Relaxed structures from a DFT study of an adlayer of CoCp on Si-terminated CoSi2(111)

They can include metastable forms and reference structures, such as a clean host or a free molecule. Learned potentials proposed many of the starting structures, and made any amorphous part.

A slab (C15Co51H15Si96), relaxed in rev-vdW-DF2 with the first 72 atoms held:
177
Lattice="13.1029 0 0 -6.5515 11.3475 0 0 0 30" pbc="T T F"
Si 4.368 0 6
Si 10.919 0 6
Si 1.092 1.891 6
Si 7.643 1.891 6
Si -2.184 3.783 6
Si 4.368 3.783 6
Si 1.092 5.674 6
Si 7.643 5.674 6
Si -2.184 7.565 6
Si 4.368 7.565 6
Si -5.46 9.456 6
Si 1.092 9.456 6
Co 2.184 0 6.772
Co 8.735 0 6.772
Co -1.092 1.891 6.772
Co 5.46 1.891 6.772
Co 2.184 3.783 6.772
Co 8.735 3.783 6.772
Co -1.092 5.674 6.772
Co 5.459 5.674 6.772
Co -4.368 7.565 6.772
Co 2.184 7.565 6.772
Co -1.092 9.456 6.772
Co 5.459 9.456 6.772
Si 0 0 7.544
Si 6.551 0 7.544
Si 3.276 1.891 7.544
Si 9.827 1.891 7.544
Si 0 3.783 7.544
Si 6.551 3.783 7.544
Si -3.276 5.674 7.544
Si 3.276 5.674 7.544
Si 0 7.565 7.544
Si 6.551 7.565 7.544
Si -3.276 9.456 7.544
Si 3.276 9.456 7.544
Si 2.184 0 9.088
Si 8.735 0 9.088
Si -1.092 1.891 9.088
Si 5.46 1.891 9.088
Si 2.184 3.783 9.088
Si 8.735 3.783 9.088
Si -1.092 5.674 9.088
Si 5.459 5.674 9.088
Si -4.368 7.565 9.088
Si 2.184 7.565 9.088
Si -1.092 9.456 9.088
Si 5.459 9.456 9.088
Co 0 0 9.861
Co 6.551 0 9.861
Co 3.276 1.891 9.861
Co 9.827 1.891 9.861
Co 0 3.783 9.861
Co 6.551 3.783 9.861
Co -3.276 5.674 9.861
Co 3.276 5.674 9.861
Co 0 7.565 9.861
Co 6.551 7.565 9.861
Co -3.276 9.456 9.861
Co 3.276 9.456 9.861
Si 4.368 0 10.633
Si 10.919 0 10.633
Si 1.092 1.891 10.633
Si 7.643 1.891 10.633
Si -2.184 3.783 10.633
Si 4.368 3.783 10.633
Si 1.092 5.674 10.633
Si 7.643 5.674 10.633
Si -2.184 7.565 10.633
Si 4.368 7.565 10.633
Si -5.46 9.456 10.633
Si 1.092 9.456 10.633
Si -0.005 0.012 12.181
Si 3.277 1.891 12.175
Si 9.842 1.892 12.181
Si -0.005 3.771 12.182
Si 6.547 3.795 12.181
Si -3.274 5.674 12.175
Si 3.29 5.675 12.181
Si -0.005 7.577 12.181
Si 6.546 7.553 12.182
Si -3.261 9.457 12.181
Si 3.277 9.456 12.175
Si -0.006 11.335 12.182
Co 7.644 1.891 12.898
Co 1.093 5.673 12.898
Co -5.459 9.456 12.898
Co 4.37 0.002 12.96
Co 10.92 -0.001 12.96
Co 1.094 1.893 12.96
Co -2.181 3.784 12.96
Co 4.369 3.782 12.96
Co 7.646 5.675 12.96
Co -2.183 7.564 12.96
Co 4.37 7.567 12.96
Co 1.095 9.458 12.96
Si 8.737 0.002 13.705
Si 5.463 1.892 13.705
Si 2.185 3.784 13.705
Si 8.736 3.781 13.698
Si -1.089 5.675 13.705
Si -4.366 7.567 13.705
Si 2.185 7.564 13.698
Si 5.463 9.457 13.705
Si -4.367 11.346 13.698
Si -1.09 1.892 13.754
Si 5.462 5.675 13.754
Si -1.09 9.457 13.754
Si 7.644 1.888 15.139
Si 1.092 5.67 15.139
Si 7.644 9.453 15.139
Si 4.366 0.004 15.259
Si 1.1 1.889 15.259
Si -2.186 3.787 15.259
Si 4.364 3.773 15.258
Si 7.651 5.672 15.259
Si -2.187 7.555 15.258
Si 4.366 7.569 15.259
Si 1.1 9.454 15.259
Si 4.365 11.338 15.258
Co 8.711 0.04 16.037
Co 5.51 1.888 16.037
Co 8.711 3.736 16.019
Co 2.16 3.823 16.037
Co -1.041 5.67 16.037
Co 2.16 7.518 16.02
Co -4.392 7.605 16.037
Co 5.51 9.453 16.037
Co -4.392 11.3 16.02
Co -1.09 1.889 16.106
Co 5.461 5.671 16.106
Co -1.09 9.454 16.106
Si -0.013 0.025 16.654
Si 3.275 1.887 16.666
Si 9.86 1.89 16.653
Si -0.014 3.754 16.664
Si 6.538 3.808 16.654
Si 3.309 5.673 16.654
Si 9.827 5.67 16.666
Si 6.538 7.537 16.664
Si -0.013 7.59 16.654
Si -3.243 9.455 16.653
Si 3.275 9.452 16.666
Si -0.013 11.319 16.664
Co 7.647 1.895 17.757
Co 1.096 5.676 17.757
Co -5.456 9.459 17.757
H 9.235 0.234 19.447
H 0.805 0.417 19.439
H 5.398 2.35 19.446
C 8.762 2.433 19.438
H 9.747 2.896 19.435
C 7.51 3.124 19.438
H 2.686 4.016 19.447
H 7.376 4.203 19.436
H -1.154 6.127 19.445
C 2.21 6.215 19.439
H 3.194 6.68 19.436
C 0.956 6.904 19.439
H -3.854 7.811 19.445
H 0.821 7.983 19.438
H 5.394 9.894 19.448
C -4.345 10.006 19.438
H -3.365 10.477 19.434
C -5.603 10.686 19.439
C 7.073 0.85 19.473
C 8.492 1.028 19.459
C 6.465 2.145 19.459
H -0.001 3.676 19.511
C 0.523 4.629 19.472
C 1.942 4.809 19.459
C -0.087 5.924 19.46
H 6.565 7.451 19.511
C 7.082 8.408 19.472
C -4.603 8.598 19.458
C 6.464 9.698 19.461
H -0.004 11.245 19.512

A slab (C15Co51H15Si96), relaxed in rev-vdW-DF2 with the first 72 atoms held:
177
Lattice="13.1029 0 0 -6.5515 11.3475 0 0 0 30" pbc="T T F"
Si 4.368 0 6
Si 10.919 0 6
Si 1.092 1.891 6
Si 7.643 1.891 6
Si -2.184 3.783 6
Si 4.368 3.783 6
Si 1.092 5.674 6
Si 7.643 5.674 6
Si -2.184 7.565 6
Si 4.368 7.565 6
Si -5.46 9.456 6
Si 1.092 9.456 6
Co 2.184 0 6.772
Co 8.735 0 6.772
Co -1.092 1.891 6.772
Co 5.46 1.891 6.772
Co 2.184 3.783 6.772
Co 8.735 3.783 6.772
Co -1.092 5.674 6.772
Co 5.459 5.674 6.772
Co -4.368 7.565 6.772
Co 2.184 7.565 6.772
Co -1.092 9.456 6.772
Co 5.459 9.456 6.772
Si 0 0 7.544
Si 6.551 0 7.544
Si 3.276 1.891 7.544
Si 9.827 1.891 7.544
Si 0 3.783 7.544
Si 6.551 3.783 7.544
Si -3.276 5.674 7.544
Si 3.276 5.674 7.544
Si 0 7.565 7.544
Si 6.551 7.565 7.544
Si -3.276 9.456 7.544
Si 3.276 9.456 7.544
Si 2.184 0 9.088
Si 8.735 0 9.088
Si -1.092 1.891 9.088
Si 5.46 1.891 9.088
Si 2.184 3.783 9.088
Si 8.735 3.783 9.088
Si -1.092 5.674 9.088
Si 5.459 5.674 9.088
Si -4.368 7.565 9.088
Si 2.184 7.565 9.088
Si -1.092 9.456 9.088
Si 5.459 9.456 9.088
Co 0 0 9.861
Co 6.551 0 9.861
Co 3.276 1.891 9.861
Co 9.827 1.891 9.861
Co 0 3.783 9.861
Co 6.551 3.783 9.861
Co -3.276 5.674 9.861
Co 3.276 5.674 9.861
Co 0 7.565 9.861
Co 6.551 7.565 9.861
Co -3.276 9.456 9.861
Co 3.276 9.456 9.861
Si 4.368 0 10.633
Si 10.919 0 10.633
Si 1.092 1.891 10.633
Si 7.643 1.891 10.633
Si -2.184 3.783 10.633
Si 4.368 3.783 10.633
Si 1.092 5.674 10.633
Si 7.643 5.674 10.633
Si -2.184 7.565 10.633
Si 4.368 7.565 10.633
Si -5.46 9.456 10.633
Si 1.092 9.456 10.633
Si 0.013 0.002 12.181
Si 6.551 0 12.184
Si 3.277 1.89 12.184
Si 9.826 1.899 12.178
Si -0.006 3.779 12.179
Si 6.545 3.771 12.184
Si -3.27 5.671 12.18
Si 3.283 5.676 12.178
Si -0.004 7.577 12.181
Si 6.547 7.569 12.18
Si 3.276 9.449 12.179
Si -3.273 9.46 12.184
Co 10.922 0.002 12.906
Co 1.093 5.677 12.905
Co 7.642 5.671 12.905
Co 4.369 0.001 12.952
Co 1.091 1.896 12.957
Co 7.646 1.891 12.957
Co -2.183 3.782 12.961
Co 4.366 3.784 12.957
Co -2.183 7.566 12.953
Co 4.367 7.565 12.961
Co -5.459 9.457 12.953
Co 1.097 9.457 12.956
Si 2.188 0.001 13.732
Si 8.739 0.002 13.705
Si -1.088 1.891 13.724
Si 5.458 1.889 13.733
Si 2.184 3.786 13.705
Si 8.733 3.781 13.721
Si -1.091 5.678 13.718
Si 5.459 5.671 13.722
Si 2.182 7.568 13.724
Si 8.734 7.563 13.697
Si -1.093 9.46 13.732
Si 5.464 9.459 13.718
Si 1.089 5.672 15.149
Si 7.641 5.669 15.15
Si 4.368 11.344 15.149
Si 1.096 1.889 15.259
Si 7.642 1.882 15.261
Si 4.361 3.776 15.261
Si 10.915 3.777 15.256
Si -2.19 7.567 15.256
Si 4.366 7.558 15.256
Si -5.454 9.451 15.257
Si 1.089 9.459 15.259
Si -2.184 11.346 15.265
Co 2.151 3.831 16.025
Co 8.704 7.51 16.012
Co 2.243 11.342 16.024
Co 11.968 1.831 16.063
Co 5.456 1.884 16.058
Co 8.706 3.84 16.061
Co -1.028 5.663 16.053
Co 5.525 5.677 16.063
Co 2.154 7.497 16.062
Co -1.096 9.457 16.057
Co 5.419 9.505 16.054
Co -4.364 11.344 16.057
Si 9.787 1.931 16.647
Si -0.023 3.724 16.634
Si -3.219 5.684 16.634
Si 3.332 5.658 16.647
Si 6.533 7.618 16.636
Si 3.237 9.407 16.633
Si 3.268 1.903 16.705
Si 6.532 3.748 16.674
Si -0.021 7.592 16.67
Si -3.285 9.439 16.702
Si -6.516 11.342 16.67
Si 0.015 11.346 16.705
Co 1.091 5.654 17.772
Co 7.659 5.695 17.77
Co 4.351 11.335 17.772
H 1.152 3.313 19.424
C 1.12 4.4 19.443
H -1.082 4.863 19.447
C 8.797 6.241 19.435
H -3.318 6.696 19.421
C 7.554 6.948 19.439
H 7.442 8.03 19.428
H 4.752 9.055 19.444
H 2.293 10.216 19.423
C 3.251 10.731 19.442
C 9.982 0.802 19.462
C 11.388 1.068 19.49
H 9.182 1.539 19.477
H 11.853 2.051 19.493
H 9.24 4.037 19.469
C 7.086 4.679 19.505
C 8.507 4.84 19.476
H 3.296 4.939 19.474
C -0.055 5.218 19.462
C 2.258 5.264 19.461
C 6.498 5.983 19.482
H 5.434 6.204 19.48
C 0.357 6.587 19.493
C 1.787 6.615 19.489
H -0.299 7.455 19.537
H 2.406 7.508 19.49
C 4.546 10.122 19.46
H 6.606 11.027 19.536
C 5.527 11.163 19.492
H 6.549 3.735 19.562

A slab (C15Co51H15Si96), relaxed in rev-vdW-DF2 with the first 72 atoms held:
177
Lattice="13.1029 0 0 -6.5515 11.3475 0 0 0 30" pbc="T T F"
Si 4.368 0 6
Si 10.919 0 6
Si 1.092 1.891 6
Si 7.643 1.891 6
Si -2.184 3.783 6
Si 4.368 3.783 6
Si 1.092 5.674 6
Si 7.643 5.674 6
Si -2.184 7.565 6
Si 4.368 7.565 6
Si -5.46 9.456 6
Si 1.092 9.456 6
Co 2.184 0 6.772
Co 8.735 0 6.772
Co -1.092 1.891 6.772
Co 5.46 1.891 6.772
Co 2.184 3.783 6.772
Co 8.735 3.783 6.772
Co -1.092 5.674 6.772
Co 5.459 5.674 6.772
Co -4.368 7.565 6.772
Co 2.184 7.565 6.772
Co -1.092 9.456 6.772
Co 5.459 9.456 6.772
Si 0 0 7.544
Si 6.551 0 7.544
Si 3.276 1.891 7.544
Si 9.827 1.891 7.544
Si 0 3.783 7.544
Si 6.551 3.783 7.544
Si -3.276 5.674 7.544
Si 3.276 5.674 7.544
Si 0 7.565 7.544
Si 6.551 7.565 7.544
Si -3.276 9.456 7.544
Si 3.276 9.456 7.544
Si 2.184 0 9.088
Si 8.735 0 9.088
Si -1.092 1.891 9.088
Si 5.46 1.891 9.088
Si 2.184 3.783 9.088
Si 8.735 3.783 9.088
Si -1.092 5.674 9.088
Si 5.459 5.674 9.088
Si -4.368 7.565 9.088
Si 2.184 7.565 9.088
Si -1.092 9.456 9.088
Si 5.459 9.456 9.088
Co 0 0 9.861
Co 6.551 0 9.861
Co 3.276 1.891 9.861
Co 9.827 1.891 9.861
Co 0 3.783 9.861
Co 6.551 3.783 9.861
Co -3.276 5.674 9.861
Co 3.276 5.674 9.861
Co 0 7.565 9.861
Co 6.551 7.565 9.861
Co -3.276 9.456 9.861
Co 3.276 9.456 9.861
Si 4.368 0 10.633
Si 10.919 0 10.633
Si 1.092 1.891 10.633
Si 7.643 1.891 10.633
Si -2.184 3.783 10.633
Si 4.368 3.783 10.633
Si 1.092 5.674 10.633
Si 7.643 5.674 10.633
Si -2.184 7.565 10.633
Si 4.368 7.565 10.633
Si -5.46 9.456 10.633
Si 1.092 9.456 10.633
Si -0.006 0.013 12.181
Si 3.277 1.892 12.175
Si 9.842 1.893 12.181
Si -0.006 3.772 12.182
Si 6.547 3.796 12.181
Si -3.275 5.675 12.175
Si 3.29 5.676 12.181
Si -0.006 7.579 12.181
Si 6.545 7.554 12.182
Si -3.262 9.458 12.181
Si 3.276 9.457 12.175
Si -0.006 11.336 12.182
Co 7.644 1.892 12.898
Co 1.092 5.676 12.898
Co -5.46 9.457 12.898
Co 4.369 0.003 12.96
Co 10.919 0 12.96
Co 1.094 1.893 12.959
Co -2.182 3.786 12.961
Co 4.369 3.783 12.96
Co 7.646 5.676 12.961
Co -2.183 7.565 12.96
Co 4.369 7.568 12.961
Co 1.094 9.458 12.96
Si 2.184 -0.001 13.699
Si 8.736 0.003 13.705
Si 5.462 1.893 13.704
Si 2.185 3.786 13.701
Si 8.735 3.782 13.701
Si -1.089 5.676 13.706
Si -4.367 7.568 13.705
Si 2.184 7.565 13.703
Si 5.462 9.458 13.705
Si -1.091 1.893 13.754
Si 5.461 5.676 13.755
Si -1.091 9.458 13.754
Si 7.643 1.889 15.139
Si 1.091 5.673 15.139
Si 7.642 9.454 15.139
Si 4.365 0.004 15.259
Si 1.099 1.889 15.258
Si 4.364 3.775 15.258
Si 10.915 3.787 15.259
Si 7.65 5.674 15.26
Si -2.186 7.556 15.259
Si 4.365 7.57 15.259
Si 1.099 9.453 15.26
Si 4.363 11.34 15.258
Co 8.71 0.041 16.036
Co 5.508 1.889 16.036
Co 8.709 3.737 16.024
Co 2.159 3.823 16.028
Co -1.042 5.671 16.039
Co 2.158 7.518 16.029
Co -4.393 7.607 16.036
Co 5.508 9.455 16.038
Co -4.393 11.302 16.021
Co 12.01 1.889 16.105
Co 5.46 5.674 16.107
Co -1.09 9.454 16.105
Si -0.014 0.026 16.655
Si 3.275 1.89 16.666
Si 9.857 1.891 16.658
Si -0.015 3.753 16.656
Si 6.536 3.809 16.655
Si 3.308 5.672 16.654
Si 9.826 5.673 16.667
Si 6.538 7.539 16.665
Si -0.014 7.589 16.665
Si -3.243 9.456 16.654
Si 3.274 9.455 16.666
Si -0.015 11.319 16.662
Co 7.645 1.89 17.76
Co 1.099 5.671 17.759
Co -5.458 9.464 17.759
H 0.732 0.411 19.443
H 5.439 2.56 19.442
C 7.618 3.123 19.445
H 7.591 4.21 19.439
H 3.201 4.678 19.438
C 2.217 5.14 19.443
H 2.691 7.339 19.436
H -3.805 7.866 19.45
C -4.364 10.045 19.44
H -3.399 10.547 19.432
C -5.643 10.685 19.442
H 6.342 0.007 19.503
H 9.048 0.077 19.452
C 6.957 0.904 19.47
C 8.387 0.94 19.466
C 6.481 2.252 19.456
C 8.796 2.312 19.452
H 9.822 2.673 19.462
H 0.83 3.371 19.456
C 0.965 4.45 19.451
H -1.147 5.225 19.459
C -0.08 5.429 19.468
C 1.948 6.546 19.454
C 0.528 6.725 19.471
H 6.625 7.425 19.515
H 0.004 7.678 19.507
C 7.113 8.396 19.476
C -4.578 8.629 19.461
C 6.456 9.667 19.464
H 5.381 9.83 19.451

A slab (C15Co51H15Si96), relaxed in rev-vdW-DF2 with the first 72 atoms held:
177
Lattice="13.1029 0 0 -6.5515 11.3475 0 0 0 30" pbc="T T F"
Si 4.368 0 6
Si 10.919 0 6
Si 1.092 1.891 6
Si 7.643 1.891 6
Si -2.184 3.783 6
Si 4.368 3.783 6
Si 1.092 5.674 6
Si 7.643 5.674 6
Si -2.184 7.565 6
Si 4.368 7.565 6
Si -5.46 9.456 6
Si 1.092 9.456 6
Co 2.184 0 6.772
Co 8.735 0 6.772
Co -1.092 1.891 6.772
Co 5.46 1.891 6.772
Co 2.184 3.783 6.772
Co 8.735 3.783 6.772
Co -1.092 5.674 6.772
Co 5.459 5.674 6.772
Co -4.368 7.565 6.772
Co 2.184 7.565 6.772
Co -1.092 9.456 6.772
Co 5.459 9.456 6.772
Si 0 0 7.544
Si 6.551 0 7.544
Si 3.276 1.891 7.544
Si 9.827 1.891 7.544
Si 0 3.783 7.544
Si 6.551 3.783 7.544
Si -3.276 5.674 7.544
Si 3.276 5.674 7.544
Si 0 7.565 7.544
Si 6.551 7.565 7.544
Si -3.276 9.456 7.544
Si 3.276 9.456 7.544
Si 2.184 0 9.088
Si 8.735 0 9.088
Si -1.092 1.891 9.088
Si 5.46 1.891 9.088
Si 2.184 3.783 9.088
Si 8.735 3.783 9.088
Si -1.092 5.674 9.088
Si 5.459 5.674 9.088
Si -4.368 7.565 9.088
Si 2.184 7.565 9.088
Si -1.092 9.456 9.088
Si 5.459 9.456 9.088
Co 0 0 9.861
Co 6.551 0 9.861
Co 3.276 1.891 9.861
Co 9.827 1.891 9.861
Co 0 3.783 9.861
Co 6.551 3.783 9.861
Co -3.276 5.674 9.861
Co 3.276 5.674 9.861
Co 0 7.565 9.861
Co 6.551 7.565 9.861
Co -3.276 9.456 9.861
Co 3.276 9.456 9.861
Si 4.368 0 10.633
Si 10.919 0 10.633
Si 1.092 1.891 10.633
Si 7.643 1.891 10.633
Si -2.184 3.783 10.633
Si 4.368 3.783 10.633
Si 1.092 5.674 10.633
Si 7.643 5.674 10.633
Si -2.184 7.565 10.633
Si 4.368 7.565 10.633
Si -5.46 9.456 10.633
Si 1.092 9.456 10.633
Si 0 0.001 12.175
Si 6.565 0.002 12.181
Si 3.27 1.905 12.181
Si 9.821 1.881 12.183
Si 0.014 3.785 12.181
Si 6.551 3.783 12.175
Si -3.281 5.687 12.181
Si 3.268 5.663 12.183
Si 0 7.566 12.175
Si 6.565 7.568 12.181
Si -3.282 9.445 12.183
Si 3.27 9.47 12.181
Co 4.367 0.001 12.899
Co -2.183 3.784 12.899
Co 4.367 7.566 12.899
Co 10.92 0.003 12.961
Co 1.092 1.892 12.961
Co 7.644 1.894 12.961
Co 4.369 3.785 12.961
Co 1.092 5.677 12.962
Co 7.643 5.675 12.96
Co -2.182 7.567 12.961
Co -5.459 9.459 12.961
Co 1.092 9.457 12.96
Si 2.185 0.003 13.706
Si -1.092 1.895 13.705
Si 5.459 1.891 13.701
Si 8.737 3.785 13.703
Si -1.092 5.674 13.705
Si 5.46 5.677 13.705
Si 2.185 7.567 13.706
Si -1.092 9.46 13.705
Si 5.459 9.456 13.701
Si 8.736 0.002 13.755
Si 2.184 3.785 13.755
Si -4.367 7.567 13.755
Si 4.365 -0.001 15.14
Si 10.918 3.782 15.14
Si 4.366 7.564 15.14
Si 1.086 1.884 15.26
Si 7.638 1.896 15.26
Si 4.373 3.782 15.261
Si 1.086 5.679 15.262
Si 7.638 5.666 15.259
Si -2.178 7.564 15.261
Si 1.087 9.448 15.259
Si -5.464 9.462 15.26
Si 4.373 11.346 15.26
Co 2.232 -0.001 16.039
Co 5.432 1.846 16.026
Co 11.984 1.933 16.037
Co 8.782 3.781 16.031
Co -1.12 5.628 16.033
Co 5.433 5.716 16.036
Co 2.232 7.563 16.039
Co 5.433 9.411 16.025
Co -1.119 9.498 16.035
Co 2.181 3.782 16.105
Co -4.369 7.565 16.107
Co 2.182 11.346 16.108
Si 6.581 0 16.657
Si 13.101 -0.001 16.667
Si 3.259 1.919 16.66
Si 9.809 1.864 16.657
Si 0.029 3.782 16.665
Si 6.55 3.782 16.669
Si 3.259 5.646 16.664
Si 9.809 5.699 16.658
Si -0.002 7.565 16.666
Si 6.582 7.565 16.657
Si -3.292 9.43 16.663
Si 3.26 9.482 16.66
Co 4.366 0.001 17.764
Co -2.184 3.784 17.764
Co 4.365 7.568 17.764
H 6.381 1.147 19.445
H -1.425 5.957 19.444
H 6.103 6.053 19.449
C 5.425 8.199 19.448
H 6.361 8.753 19.438
H -0.476 9.801 19.448
C 3.168 0.148 19.469
H 2.088 0.271 19.454
C 5.435 0.61 19.451
C 4.134 1.203 19.456
H 11.565 1.577 19.453
H 3.919 2.27 19.466
H 9.009 2.481 19.46
C 11.255 2.619 19.466
C 9.905 3.097 19.457
H 0.11 3.725 19.502
C -0.977 3.753 19.471
C 9.942 4.526 19.456
C -1.788 4.932 19.462
H 9.079 5.188 19.461
H 3.46 5.465 19.508
C 3.893 6.463 19.475
C 5.289 6.774 19.461
C 3.166 7.695 19.471
H 2.084 7.796 19.458
C 4.113 8.768 19.455
H -3.13 9.26 19.506
H 3.876 9.83 19.467
C -2.679 10.25 19.473
C -1.278 10.536 19.461

A slab (C20Co52H20Si96), relaxed in rev-vdW-DF2 with the first 72 atoms held:
188
Lattice="13.1029 0 0 -6.5515 11.3475 0 0 0 30" pbc="T T F"
Si 4.368 0 6
Si 10.919 0 6
Si 1.092 1.891 6
Si 7.643 1.891 6
Si -2.184 3.783 6
Si 4.368 3.783 6
Si 1.092 5.674 6
Si 7.643 5.674 6
Si -2.184 7.565 6
Si 4.368 7.565 6
Si -5.46 9.456 6
Si 1.092 9.456 6
Co 2.184 0 6.772
Co 8.735 0 6.772
Co -1.092 1.891 6.772
Co 5.46 1.891 6.772
Co 2.184 3.783 6.772
Co 8.735 3.783 6.772
Co -1.092 5.674 6.772
Co 5.459 5.674 6.772
Co -4.368 7.565 6.772
Co 2.184 7.565 6.772
Co -1.092 9.456 6.772
Co 5.459 9.456 6.772
Si 0 0 7.544
Si 6.551 0 7.544
Si 3.276 1.891 7.544
Si 9.827 1.891 7.544
Si 0 3.783 7.544
Si 6.551 3.783 7.544
Si -3.276 5.674 7.544
Si 3.276 5.674 7.544
Si 0 7.565 7.544
Si 6.551 7.565 7.544
Si -3.276 9.456 7.544
Si 3.276 9.456 7.544
Si 2.184 0 9.088
Si 8.735 0 9.088
Si -1.092 1.891 9.088
Si 5.46 1.891 9.088
Si 2.184 3.783 9.088
Si 8.735 3.783 9.088
Si -1.092 5.674 9.088
Si 5.459 5.674 9.088
Si -4.368 7.565 9.088
Si 2.184 7.565 9.088
Si -1.092 9.456 9.088
Si 5.459 9.456 9.088
Co 0 0 9.861
Co 6.551 0 9.861
Co 3.276 1.891 9.861
Co 9.827 1.891 9.861
Co 0 3.783 9.861
Co 6.551 3.783 9.861
Co -3.276 5.674 9.861
Co 3.276 5.674 9.861
Co 0 7.565 9.861
Co 6.551 7.565 9.861
Co -3.276 9.456 9.861
Co 3.276 9.456 9.861
Si 4.368 0 10.633
Si 10.919 0 10.633
Si 1.092 1.891 10.633
Si 7.643 1.891 10.633
Si -2.184 3.783 10.633
Si 4.368 3.783 10.633
Si 1.092 5.674 10.633
Si 7.643 5.674 10.633
Si -2.184 7.565 10.633
Si 4.368 7.565 10.633
Si -5.46 9.456 10.633
Si 1.092 9.456 10.633
Si 0.007 0.001 12.178
Si 6.559 0.001 12.18
Si 3.272 1.899 12.18
Si 9.824 1.899 12.178
Si -0.004 3.776 12.18
Si 6.548 3.778 12.18
Si -3.268 5.675 12.18
Si 3.283 5.675 12.178
Si -0.003 7.572 12.178
Si 6.548 7.572 12.18
Si -3.279 9.451 12.18
Si 3.272 9.45 12.18
Co 4.368 0.001 12.913
Co 10.92 0.002 12.91
Co 1.092 5.676 12.91
Co 7.644 5.675 12.913
Co 1.09 1.892 12.965
Co 7.645 1.895 12.963
Co -2.183 3.782 12.965
Co 4.369 3.786 12.962
Co -2.183 7.568 12.962
Co 4.366 7.566 12.964
Co -5.458 9.46 12.962
Co 1.092 9.456 12.964
Si 2.187 0.003 13.72
Si 8.738 0.003 13.714
Si 5.459 1.892 13.713
Si 12.009 1.89 13.721
Si 2.184 3.787 13.714
Si 8.735 3.787 13.72
Si -1.089 5.676 13.714
Si 5.463 5.676 13.719
Si -4.368 7.566 13.713
Si 2.182 7.563 13.721
Si -1.093 9.461 13.719
Si 5.459 9.46 13.714
Si 1.089 5.67 15.152
Si 7.641 5.671 15.155
Si -2.187 11.345 15.155
Si 4.365 11.344 15.152
Si 1.087 1.884 15.26
Si 7.643 1.891 15.259
Si 4.366 3.783 15.259
Si 10.914 3.775 15.26
Si -2.184 7.565 15.259
Si 4.362 7.558 15.26
Si 1.087 9.449 15.26
Si -5.461 9.457 15.259
Co 5.426 1.835 16.046
Co 8.702 7.508 16.046
Co 5.422 9.509 16.05
Co 11.972 1.825 16.067
Co 2.146 3.835 16.051
Co 8.699 3.838 16.066
Co -1.029 5.668 16.05
Co 5.523 5.671 16.064
Co 2.145 7.499 16.066
Co -1.128 9.511 16.064
Co -4.304 11.345 16.066
Co 2.247 11.342 16.05
Si 6.609 0.001 16.641
Si 3.247 1.943 16.642
Si -0.035 3.725 16.638
Si -3.218 5.675 16.642
Si 6.522 7.617 16.64
Si 3.241 9.398 16.637
Si 9.792 1.935 16.658
Si 6.521 3.732 16.659
Si 3.33 5.666 16.657
Si -0.036 7.609 16.657
Si -3.306 9.405 16.659
Si -6.497 11.339 16.657
Co 4.377 0.018 17.779
Co 1.078 5.654 17.78
Co 7.651 5.694 17.779
Co 4.354 11.326 17.78
H 6.482 1.036 19.442
H 4.105 2.339 19.448
H 1.297 3.33 19.436
H -1.051 4.693 19.434
H -3.322 6.652 19.448
H 7.442 8.024 19.441
H 4.556 8.997 19.433
H 2.218 10.378 19.433
C 3.204 0.279 19.491
H 2.137 0.485 19.483
C 5.498 0.572 19.455
C 10.079 0.854 19.492
C 11.503 0.989 19.508
C 4.244 1.26 19.457
H 9.355 1.664 19.523
H -1.048 1.925 19.515
H 9.2 4.012 19.486
C 1.182 4.411 19.46
C 7.052 4.681 19.511
C 8.475 4.822 19.492
C -0.056 5.129 19.459
H 3.308 5.13 19.523
C 2.246 5.364 19.492
C 6.481 5.992 19.487
H 5.421 6.229 19.477
C 8.783 6.218 19.457
C 0.245 6.526 19.49
C 1.668 6.672 19.507
C 7.55 6.942 19.454
H -0.485 7.332 19.52
H 2.213 7.612 19.512
H -0.573 9.726 19.48
C 4.449 10.079 19.458
C -2.739 10.333 19.511
C -1.321 10.515 19.488
C 3.217 10.806 19.458
H 6.58 10.781 19.521
C 5.52 11.024 19.491
H 6.502 3.744 19.564
H -3.261 9.38 19.563
